Relaxed point defects in As3Ga7O18 (P-1)

Each is one defect in a periodic cell, named by the atoms that it adds and removes. Nearby atoms may have rearranged, and its site needn't be the most stable one. Unless it was free, the lattice is the bulk crystal's, which may come from another functional.

Hf in place of one As atom (As11Ga28HfO72, charge -1), loosely relaxed in r2SCAN+rVV10:
112
Lattice="7.3574 -1.6217 7.5861 -5.3265 4.9056 8.0912 -8.4838 -6.7756 0.2355" pbc="T T T"
Hf 0 -0.001 0
Ga -4.243 -3.389 0.117
O -1.18 -0.553 1.619
As -2.656 -1.607 1.731
Ga -6.865 -4.876 1.842
O -4.111 -2.674 1.937
O -1.549 -2.953 2.333
O -6.828 -2.966 2.52
O -5.371 -4.979 3.092
O 2.618 -0.869 3.176
Ga -0.94 0.373 3.24
O -7.836 -5.502 3.436
O -2.824 -0.92 3.429
Ga -5.109 -3.116 3.461
Ga -1.331 -5.318 4.605
O 1.422 -2.985 4.578
Ga 2.994 -2.052 4.588
O -0.558 -0.847 4.621
Ga -3.422 1.313 4.708
Ga -6.608 -5.391 4.782
O -3.838 -3.127 4.78
Ga -2.313 -2.119 4.78
O -5.803 -0.945 4.765
O -1.044 -3.467 4.94
O -9.123 -3.171 4.944
Ga -7.594 -2.173 4.931
O -6.331 -3.529 5.123
O -11.615 -3.591 5.288
O -4.915 -5.52 5.737
O -1.714 1.188 5.666
O 0.837 0.921 6.04
O -2.342 -5.813 6.109
Ga 0.47 -3.545 6.17
O -4.406 0.761 6.194
As -3.827 -6.871 6.333
O 3.042 -1.137 6.258
As -0.618 -0.141 6.291
Ga -4.81 -3.627 6.367
Ga -10.106 -3.671 6.544
O -2.165 -1.242 6.47
As -5.893 -0.237 6.454
O 5.594 -1.54 6.57
O -7.441 -1.314 6.63
O 0.474 -1.573 6.805
O -4.789 -1.672 6.966
O -10.05 -1.703 7.146
O 2.084 -3.37 7.193
O -3.191 -3.442 7.385
O -5.322 3.014 7.412
O -8.475 -3.51 7.553
O 1.51 -6.099 7.781
O -0.563 -3.917 7.785
As 2.048 -1.674 7.767
Ga 1.015 1.641 7.838
Ga -2.179 -5.051 7.923
O -2.639 2.672 7.902
O -3.815 -6.166 8.009
O -5.842 -4.042 7.958
As -3.227 -1.747 7.956
O -0.612 0.548 7.954
Ga -4.276 1.558 7.989
As -8.504 -1.819 8.145
O -5.891 0.421 8.127
O -7.966 2.606 8.132
O 2.02 0.016 8.358
O -1.135 -6.507 8.504
O -3.263 -0.051 8.526
O -8.539 -0.123 8.72
O 3.594 -1.791 8.766
O -1.665 -1.821 8.945
O -6.929 -1.921 9.107
O 0.987 -2.18 9.283
O -12.048 -1.955 9.341
O -4.289 -2.251 9.441
Ga 3.652 0.178 9.368
As -0.562 -3.256 9.457
Ga -1.644 0.134 9.545
As -5.836 -3.353 9.621
As -2.627 3.376 9.579
O -2.049 -4.254 9.717
O -9.497 -2.357 9.654
Ga -6.925 0.052 9.743
O -4.111 2.318 9.804
O -7.291 -4.415 9.872
O -4.74 -4.682 10.245
O -1.538 2.026 10.174
O 5.161 0.097 10.624
O -0.123 0.036 10.788
Ga 1.14 -1.319 10.982
O 2.67 -0.322 10.968
O -5.41 -0.027 10.971
O -0.651 -2.549 11.146
Ga -4.141 -1.374 11.13
O -2.616 -0.366 11.132
Ga 0.154 1.897 11.131
Ga -3.031 -4.808 11.203
O -5.896 -2.646 11.29
Ga -9.448 -1.442 11.324
O -7.876 -0.508 11.334
Ga -5.124 1.825 11.307
O -3.631 -2.573 12.483
Ga -1.345 -0.377 12.451
O 1.383 2.008 12.476
Ga -5.513 -3.867 12.671
O -9.072 -2.625 12.735
O -1.082 1.486 12.819
O 0.374 -0.527 13.391
O -4.906 -0.54 13.579
O -2.342 -0.819 13.975
Ga 0.411 1.385 14.071
As -3.797 -1.885 14.18
O -5.275 -2.938 14.291

Hf in place of one As atom (As11Ga28HfO72, charge +1), loosely relaxed in r2SCAN+rVV10:
112
Lattice="7.3574 -1.6217 7.5861 -5.3265 4.9056 8.0912 -8.4838 -6.7756 0.2355" pbc="T T T"
O -1.035 -0.55 1.498
As -2.586 -1.617 1.655
Ga -6.939 -5.047 1.803
O -4.111 -2.66 1.935
O -1.518 -2.961 2.228
O -5.418 -4.94 2.98
O 2.607 -0.815 3.122
O -2.147 1.695 3.068
Ga -0.937 0.291 3.227
O -7.822 -5.618 3.445
O -2.648 -0.949 3.355
Ga -4.767 -3.299 3.53
Ga -1.362 -5.304 4.528
O 1.423 -2.912 4.558
O -0.544 -0.84 4.733
Ga -6.682 -5.326 4.824
O -0.992 -3.461 4.84
Ga -2.199 -2.062 4.835
O -5.713 -0.894 4.813
Ga -3.408 1.35 4.757
O -3.685 -3.131 4.928
Ga -7.57 -2.105 4.904
O -6.244 -3.46 4.967
O -9.068 -3.177 4.974
O -11.598 -3.567 5.3
O -4.941 -5.506 5.695
O -1.723 1.208 5.732
O -2.371 -5.817 6.013
Ga 0.535 -3.612 6.075
O 0.841 0.909 6.102
O 3.112 -1.188 6.247
O -4.453 0.877 6.227
As -3.826 -6.864 6.306
Ga -4.79 -3.625 6.429
As -0.644 -0.111 6.378
O -2.184 -1.222 6.536
As -5.905 -0.193 6.459
Ga -10.087 -3.669 6.568
O 5.758 -1.53 6.581
O -7.43 -1.319 6.641
O -4.825 -1.644 6.983
O -10.081 -1.712 7.147
O 0.415 -1.623 7.08
O 2.084 -3.385 7.222
O -0.616 -4.052 7.509
O -5.336 3.207 7.474
O -8.482 -3.51 7.592
O -3.23 -3.428 7.553
O 1.45 -6.099 7.793
Ga -2.137 -5.11 7.774
As 2.18 -1.673 7.806
Ga 1.03 1.634 7.89
O -2.673 2.697 7.898
O -3.781 -6.143 7.963
O -5.866 -4.004 7.965
As -3.344 -1.662 7.994
O -0.624 0.576 8.027
Ga -4.33 1.625 8.008
As -8.515 -1.811 8.128
O -5.944 0.491 8.112
O -7.976 2.599 8.079
O 2.124 0.033 8.336
O -1.195 -6.749 8.369
O -3.36 0.051 8.525
O 3.783 -1.76 8.697
O -8.573 -0.116 8.694
O -1.902 -1.707 9.022
Hf -0.412 -2.946 9.14
O -6.988 -1.913 9.15
O -12.26 -1.993 9.247
O 1.391 -2.19 9.424
Ga 3.72 0.214 9.385
O -4.382 -2.16 9.479
As -5.829 -3.322 9.642
O -9.606 -2.301 9.606
Ga -1.765 0.234 9.584
As -2.66 3.38 9.55
Ga -6.963 0.049 9.708
O -1.732 -4.576 9.767
O -4.121 2.33 9.814
O -7.233 -4.442 9.905
O -0.276 -4.832 10.071
O -4.588 -4.624 10.177
O -1.55 2.078 10.197
O -0.128 0.036 10.72
O 2.733 -0.26 10.983
O -5.476 -0.051 10.957
Ga 1.198 -1.247 11.077
Ga 0.17 1.851 11.133
Ga -4.182 -1.365 11.218
O -2.689 -0.308 11.18
Ga -3.021 -4.843 11.29
O -5.939 -2.667 11.325
O -0.629 -2.392 11.265
Ga -9.506 -1.471 11.307
O -7.994 -0.43 11.315
Ga -5.126 1.785 11.281
Ga -1.321 -0.516 12.404
O -3.703 -2.64 12.53
O 1.398 1.945 12.483
Ga -2.29 2.841 12.6
Ga -5.545 -3.865 12.725
O -9.083 -2.658 12.735
O -1.083 1.444 12.785
O 0.369 -0.507 13.381
O -4.894 -0.599 13.477
O -2.372 -0.847 13.965
Ga 0.39 1.397 14.041
As -3.823 -1.909 14.205
O -5.398 -2.979 14.387
As 1.991 3.263 15.638
Ga -2.22 -0.124 15.765

Hf in place of one As atom (As11Ga28HfO72, atomic moments summing to 0.9 μB), loosely relaxed in r2SCAN+rVV10:
112
Lattice="7.3574 -1.6217 7.5861 -5.3265 4.9056 8.0912 -8.4838 -6.7756 0.2355" pbc="T T T"
O -1.047 -0.519 1.489
As -2.602 -1.622 1.647
Ga -6.866 -4.938 1.858
O -4.044 -2.697 1.898
O -1.49 -2.95 2.22
O -6.701 -3.086 2.571
O -5.354 -5.078 3.125
O 2.611 -0.882 3.149
O -2.204 1.672 3.071
Ga -0.924 0.334 3.192
O -2.675 -0.942 3.325
O -7.849 -5.489 3.437
Ga -5.025 -3.222 3.419
Ga -1.336 -5.319 4.579
O 1.432 -2.991 4.56
O -0.548 -0.831 4.637
Ga -3.415 1.342 4.737
Ga -6.613 -5.377 4.79
O -3.827 -3.095 4.787
Ga -2.294 -2.097 4.774
O -5.767 -0.908 4.806
O -1.033 -3.454 4.859
O -9.124 -3.166 4.947
Ga -7.581 -2.163 4.972
O -6.327 -3.533 5.154
O -11.615 -3.578 5.301
O -1.727 1.196 5.714
O -4.924 -5.537 5.767
O 0.835 0.927 6.048
O -2.368 -5.796 6.071
Ga 0.482 -3.56 6.124
O -4.456 0.878 6.217
As -3.812 -6.868 6.331
O 3.141 -1.211 6.258
As -0.614 -0.136 6.302
Ga -4.82 -3.615 6.373
Ga -10.098 -3.668 6.542
O -2.181 -1.226 6.466
As -5.907 -0.19 6.461
O 5.8 -1.514 6.592
O -7.439 -1.3 6.668
O 0.492 -1.578 6.829
O -4.817 -1.627 6.973
O -10.074 -1.706 7.145
O 2.082 -3.379 7.199
O -3.231 -3.409 7.416
O -5.312 3.222 7.491
O -0.611 -4.034 7.588
O -8.487 -3.504 7.569
O 1.491 -6.116 7.803
As 2.102 -1.676 7.788
Ga 1.02 1.64 7.846
Ga -2.195 -5.088 7.873
O -2.671 2.704 7.892
O -3.786 -6.198 8.005
O -5.858 -4.012 7.973
As -3.294 -1.684 7.962
O -0.603 0.534 7.971
Ga -4.317 1.619 8.007
As -8.518 -1.809 8.137
O -5.927 0.488 8.123
O -7.959 2.626 8.055
O 2.095 0.043 8.301
O -1.137 -6.711 8.396
O -3.339 0.027 8.508
O 3.699 -1.783 8.723
O -8.561 -0.118 8.711
O -1.825 -1.739 8.951
O -6.975 -1.915 9.142
O 1.197 -2.121 9.305
O -12.24 -1.98 9.303
Hf -0.541 -3.237 9.447
Ga 3.671 0.177 9.378
O -4.343 -2.231 9.46
Ga -1.713 0.162 9.54
As -5.859 -3.349 9.647
O -9.588 -2.326 9.622
As -2.656 3.358 9.567
O -2.099 -4.489 9.694
Ga -6.941 0.049 9.726
O -4.117 2.312 9.811
O -7.314 -4.413 9.878
O -1.548 2.027 10.156
O -4.77 -4.684 10.264
O -0.128 0.013 10.735
Ga 1.172 -1.301 11.012
O 2.699 -0.315 10.978
O -5.435 -0.043 10.964
Ga 0.157 1.834 11.131
Ga -3.046 -4.858 11.213
Ga -4.172 -1.387 11.173
O -2.659 -0.358 11.153
O -5.946 -2.65 11.32
Ga -9.421 -1.509 11.328
O -7.906 -0.485 11.327
Ga -5.13 1.8 11.297
O -0.711 -2.403 11.39
Ga -1.315 -0.527 12.416
O -3.742 -2.611 12.548
O 1.404 1.95 12.472
Ga -2.304 2.816 12.645
Ga -5.531 -3.858 12.712
O -9.05 -2.671 12.758
O -1.07 1.439 12.776
O 0.365 -0.496 13.421
O -4.916 -0.578 13.546
O -2.376 -0.834 13.964
Ga 0.417 1.42 14.045
As -3.829 -1.894 14.22
O -5.381 -2.984 14.405
Ga -2.213 -0.106 15.763
As -6.45 -3.489 15.905
